Relaxed surfaces of Hf2NbC2 (C2/c)

Miller indices refer to the conventional cell with roughly a = 5.6 Å, b = 9.8 Å, c = 5.6 Å, beta = 108.2°. A slab's termination, or an adsorbate's site, needn't be the most stable one. Unless it was free, the lattice is the bulk crystal's, which may come from another functional.

A (10-1) slab (20 C, 20 Hf and 10 Nb atoms), relaxed in r2SCAN:
50
Lattice="6.5154 0 0 0 9.8234 0 0 0 24.0395" pbc="T T F"
C 2.422 5.692 7.48
C 5.73 5.692 7.473
C 2.472 9.044 7.473
C 5.68 9.043 7.48
Nb 4.081 0.562 7.642
Hf 0.811 0.711 7.59
Hf 4.069 4.201 7.59
Nb 0.823 4.35 7.642
Hf 0.807 7.385 7.747
Hf 4.065 7.351 7.747
C 0.8 0.812 9.776
C 4.08 0.807 9.75
Hf 2.438 2.436 9.788
Hf 5.696 2.476 9.788
C 0.822 4.105 9.75
C 4.057 4.1 9.776
Nb 2.449 5.564 9.796
Hf 5.689 5.662 9.805
Hf 2.432 9.073 9.805
Nb 5.706 9.171 9.796
Nb 0.808 0.627 12.02
Hf 4.066 0.733 12.02
Hf 0.808 4.178 12.02
Nb 4.066 4.285 12.02
C 2.449 5.723 11.988
Hf 0.808 7.347 12.02
Hf 4.066 7.389 12.02
C 5.707 9.012 11.988
C 5.683 5.723 12.051
C 2.425 9.012 12.051
Nb 5.683 5.564 14.243
Hf 2.442 5.662 14.234
Hf 5.7 9.073 14.234
Nb 2.425 9.171 14.243
C 0.817 0.812 14.264
C 4.052 0.807 14.289
Hf 5.693 2.436 14.251
Hf 2.436 2.476 14.251
C 0.794 4.105 14.289
C 4.074 4.1 14.264
Hf 0.809 7.385 16.292
Hf 4.067 7.351 16.292
Nb 4.051 0.562 16.398
Hf 0.805 0.711 16.449
Hf 4.063 4.201 16.449
Nb 0.793 4.35 16.398
C 2.401 5.692 16.566
C 5.71 5.692 16.559
C 2.452 9.043 16.559
C 5.659 9.044 16.566

A (131) slab (20 C, 20 Hf and 10 Nb atoms), relaxed in r2SCAN:
50
Lattice="7.2821 0 0 -2.7669 8.552 0 0 0 24.5427" pbc="T T F"
C 1.863 1.835 7.548
C -1.037 3.242 7.536
C 4.863 7.426 7.535
C 0.489 6.01 7.61
Hf -0.258 1.081 7.708
Nb 0.966 3.844 7.714
Hf -0.316 8.162 7.691
Hf 4.035 2.519 7.787
Nb -1.562 5.405 7.846
Hf 2.66 6.717 7.766
Nb 4.819 7.47 9.829
Hf -0.997 3.212 9.908
C 2.681 6.796 9.941
C -0.314 1.046 9.975
Hf 1.849 1.749 9.951
C 4.055 2.467 9.966
Hf 3.482 4.668 10.016
C -1.686 5.383 9.993
Hf 0.494 6.08 9.994
Nb 4.943 0.42 10.069
Nb 3.966 2.456 12.086
C 4.773 0.381 12.248
Hf 2.671 6.768 12.183
Hf -0.281 1.073 12.281
C 1.929 1.821 12.26
C 3.384 4.61 12.283
Hf -1.688 5.358 12.261
C 0.54 6.05 12.295
Hf -0.124 8.215 12.36
Nb 1.348 3.975 12.457
Hf 4.82 0.351 14.548
C -0.283 1.049 14.55
Hf 1.831 1.763 14.527
Nb 0.371 6.011 14.473
Hf -0.972 3.219 14.635
C 1.258 3.964 14.576
Hf 3.465 4.683 14.592
C -1.655 5.385 14.568
C -0.135 8.187 14.602
Nb -2.273 7.514 14.714
Nb 6.875 1.026 16.697
Nb 4.347 2.587 16.829
Hf 1.278 3.912 16.756
Hf -1.711 5.35 16.835
Hf -0.114 8.266 16.776
C 4.825 0.421 16.933
Hf 2.863 6.821 16.852
C -0.931 3.189 17.007
C 3.451 4.597 16.995
C -2.316 7.558 17.008

A (11-1) slab (12 C, 12 Hf and 6 Nb atoms), relaxed in r2SCAN:
30
Lattice="5.6423 0 0 -1.8838 6.2372 0 0 0 25.8273" pbc="T T F"
Hf -0.241 5.9 7.57
Nb 0.787 2.781 7.693
C 2.494 1.632 8.12
C 1.571 4.713 8.077
Hf 4.396 0.488 8.781
Hf 3.485 3.61 8.808
C -0.235 2.483 9.486
C -1.204 5.613 9.497
Nb 1.473 1.296 10.154
Hf 0.646 4.472 10.2
Hf 4.548 2.232 11.584
Nb 3.716 5.388 11.639
C 0.73 1.069 12.218
C -0.239 4.207 12.26
Hf 1.658 3.062 12.9
Hf 0.753 6.197 12.928
C 3.565 1.954 13.609
C 2.651 5.053 13.567
Hf 5.39 0.791 14.243
Nb 4.338 3.872 14.189
Hf 1.766 4.787 15.628
Nb 2.822 1.727 15.673
C 4.53 0.539 16.341
C 3.615 3.646 16.331
Hf -0.101 2.534 17.046
Hf -1.074 5.65 17.019
C 1.801 1.391 17.707
C 0.84 4.547 17.751
Nb 3.508 0.241 18.134
Hf 2.652 3.359 18.257

A (010) slab (24 C, 24 Hf and 12 Nb atoms), relaxed in r2SCAN:
60
Lattice="6.5154 0 0 0.0101 8.9885 0 0 0 29.7842" pbc="T T F"
Hf 2.45 5.626 7.712
Hf 2.445 1.119 7.768
C 0.849 1.089 9.146
C 4.041 1.158 9.145
C 4.006 5.586 9.119
C 0.897 5.656 9.123
Hf 0.893 3.363 9.284
Hf 4.009 7.876 9.295
Nb 3.967 3.363 9.422
Nb 0.93 7.877 9.434
Nb 5.702 1.128 10.466
Hf 5.707 5.618 10.549
C 5.679 3.356 10.737
Nb 2.452 5.619 10.722
C 5.739 7.883 10.752
Hf 2.448 1.125 10.87
C 2.445 3.392 10.86
C 2.453 7.847 10.869
Hf 0.8 3.417 12.404
Hf 4.101 7.82 12.414
Hf 4.088 3.42 12.463
Hf 0.812 7.819 12.472
Hf 5.7 1.122 14.135
C 2.426 3.35 14.073
C 5.723 3.398 14.059
C 5.7 7.838 14.078
C 2.465 7.885 14.097
Hf 2.452 5.62 14.168
Nb 2.446 1.121 14.279
Nb 5.705 5.62 14.303
Nb 0.82 3.369 15.481
Nb 4.08 7.867 15.505
Hf 4.073 3.369 15.616
Hf 0.826 7.866 15.65
C 4.061 1.103 15.687
C 0.825 1.15 15.707
C 0.803 5.59 15.726
C 4.1 5.639 15.711
Hf 5.714 1.169 17.313
Hf 2.437 5.569 17.321
Hf 2.424 1.168 17.37
Hf 5.725 5.572 17.38
C 4.072 1.141 18.915
C 4.081 5.597 18.925
Hf 4.078 7.863 18.914
C 0.786 1.106 19.033
C 0.847 5.633 19.047
Nb 4.074 3.37 19.063
Hf 0.819 3.371 19.235
Nb 0.823 7.86 19.318
Nb 5.595 1.111 20.351
Nb 2.559 5.626 20.362
Hf 2.516 1.113 20.49
Hf 5.632 5.626 20.5
C 2.485 7.831 20.639
C 5.677 7.899 20.638
C 5.629 3.332 20.662
C 2.52 3.402 20.666
Hf 4.081 7.869 22.017
Hf 4.075 3.363 22.072
